Relaxed structures: Pm-3n W(100) on I4/mmm SrO2(001)

1 cell of W(100) on 2 of SrO2(001), with [001] along [110]; the film is strained by −0.8% and −0.8% in the plane and +0.6% along its normal. The learned potential PET-MAD placed the film on the substrate, for up to three pairs of terminations. DFT then relaxed up to 6 Å on each side of the interface, with the rest of the substrate held and the rest of the film rigid, and the same atoms of each slab alone.

The interface (O24Sr12W20), relaxed in r2SCAN+rVV10:
56
Lattice="3.5317 3.5317 0 -3.5317 3.5317 0 0 0 44.8" pbc="T T F"
O -0.004 3.525 6.904
O -0.004 7.056 6.904
Sr -1.77 5.291 7.702
Sr 1.762 5.291 7.702
O -0.003 3.525 8.412
O -0.003 7.057 8.412
O 1.756 1.771 10.256
O 1.756 5.303 10.256
Sr -0.005 3.532 11.007
Sr 3.527 3.532 11.007
O -1.766 1.766 11.747
O 1.766 1.766 11.747
O 0 0 13.569
O 0 3.532 13.569
Sr -1.766 1.766 14.318
Sr 1.766 1.766 14.318
O 0 0 15.067
O 0 3.532 15.067
O -1.766 1.766 16.889
O 1.766 1.766 16.889
Sr 0 0 17.638
Sr 0 3.532 17.638
O -1.766 1.766 18.387
O 1.766 1.766 18.387
O 0 0 20.209
O 0 3.532 20.209
Sr -1.768 5.292 20.775
Sr 1.762 5.286 21.168
O -0.006 3.52 21.69
O 0.002 7.054 21.698
O 1.756 5.275 23.592
Sr -0.021 3.51 24.152
Sr -0.016 7.034 24.217
O -1.786 5.275 24.593
O -1.554 3.261 26.275
O 1.447 3.748 26.276
W 1.716 1.739 26.587
W -0.055 3.504 27.767
W 2.615 4.355 27.912
W 0.808 6.188 27.922
W 1.712 1.737 29.159
W -0.932 2.631 30.363
W 3.477 3.503 30.419
W 0.823 4.371 30.363
W 1.711 1.734 31.678
W -0.055 3.499 32.926
W 2.593 4.382 32.926
W 0.827 6.147 32.926
W 1.712 1.733 34.228
W -0.932 2.621 35.419
W 3.478 3.5 35.406
W 0.821 4.375 35.418
W 1.715 1.733 36.878
W 2.604 4.383 37.762
W 0.835 6.14 37.763
W -0.05 3.503 37.896

The strained slab of Pm-3n W(100) alone (W20), relaxed in r2SCAN+rVV10:
20
Lattice="3.5317 3.5317 0 -3.5317 3.5317 0 0 0 25.6" pbc="T T F"
W -1.886 5.149 7.229
W -0.12 3.384 8.234
W 2.537 4.258 8.39
W 0.755 6.04 8.39
W -1.886 5.149 9.62
W -1.001 2.503 10.839
W 0.759 4.264 10.84
W -0.121 6.915 10.896
W -1.887 5.15 12.181
W -0.121 3.384 13.402
W 2.527 4.267 13.402
W 0.762 6.033 13.401
W -1.885 5.15 14.703
W -0.998 2.507 15.894
W 0.756 4.26 15.894
W -0.12 6.917 15.881
W -1.882 5.15 17.354
W 2.538 4.268 18.237
W 0.77 6.026 18.238
W -0.116 3.388 18.371

The interface (O24Sr12W20), relaxed in r2SCAN+rVV10:
56
Lattice="3.5317 3.5317 0 -3.5317 3.5317 0 0 0 46.08" pbc="T T F"
O -0.004 3.525 6.971
O -0.004 7.056 6.971
Sr -1.77 5.291 7.77
Sr 1.762 5.291 7.77
O -0.003 3.525 8.479
O -0.003 7.057 8.479
O 1.756 1.771 10.323
O 1.756 5.303 10.323
Sr -0.005 3.532 11.074
Sr 3.527 3.532 11.074
O -1.766 1.766 11.814
O 1.766 1.766 11.814
O 0 0 13.637
O 0 3.532 13.637
Sr -1.766 1.766 14.386
Sr 1.766 1.766 14.386
O 0 0 15.135
O 0 3.532 15.135
O -1.766 1.766 16.957
O 1.766 1.766 16.957
Sr 0 0 17.706
Sr 0 3.532 17.706
O -1.766 1.766 18.455
O 1.766 1.766 18.455
O 0 0 20.277
O 0 3.532 20.277
Sr -1.754 5.293 21.133
Sr 1.759 5.298 21.14
O 0 0.012 21.744
O 0.005 3.513 21.741
O 1.727 5.308 23.694
O -1.722 5.285 23.825
Sr 0.003 3.49 24.137
Sr -0.012 0.027 24.15
O -0.276 1.344 26.404
O 0.647 3.932 26.62
W 0.569 2.247 27.93
W 2.341 4.026 27.924
W -0.361 4.954 27.909
W -2.126 3.176 29.04
W -0.354 1.412 30.397
W 2.289 2.302 30.402
W 0.523 4.066 30.394
W -2.128 3.188 31.605
W 0.52 2.305 32.919
W 2.287 4.07 32.919
W -0.362 4.955 32.919
W -2.127 3.187 34.163
W -0.361 1.422 35.433
W 2.295 2.297 35.457
W 0.517 4.074 35.459
W -2.126 3.188 36.709
W 0.528 2.314 37.894
W 2.284 4.065 37.9
W -0.36 4.958 38.135
W -2.127 3.193 39.101

The strained slab of Pm-3n W(100) alone (W20), relaxed in r2SCAN+rVV10:
20
Lattice="3.5317 3.5317 0 -3.5317 3.5317 0 0 0 25.6" pbc="T T F"
W -0.358 4.959 7.196
W 0.532 2.318 7.324
W 2.284 4.068 7.324
W -2.124 3.192 8.211
W -0.358 1.426 9.705
W 2.299 2.301 9.684
W 0.517 4.083 9.685
W -2.123 3.192 10.877
W 0.524 2.309 12.196
W 2.291 4.074 12.196
W -0.358 4.959 12.196
W -2.123 3.191 13.44
W -0.357 1.426 14.71
W 2.299 2.301 14.734
W 0.521 4.078 14.736
W -2.123 3.192 15.986
W 0.532 2.318 17.171
W 2.288 4.069 17.177
W -0.356 4.962 17.412
W -2.123 3.197 18.378
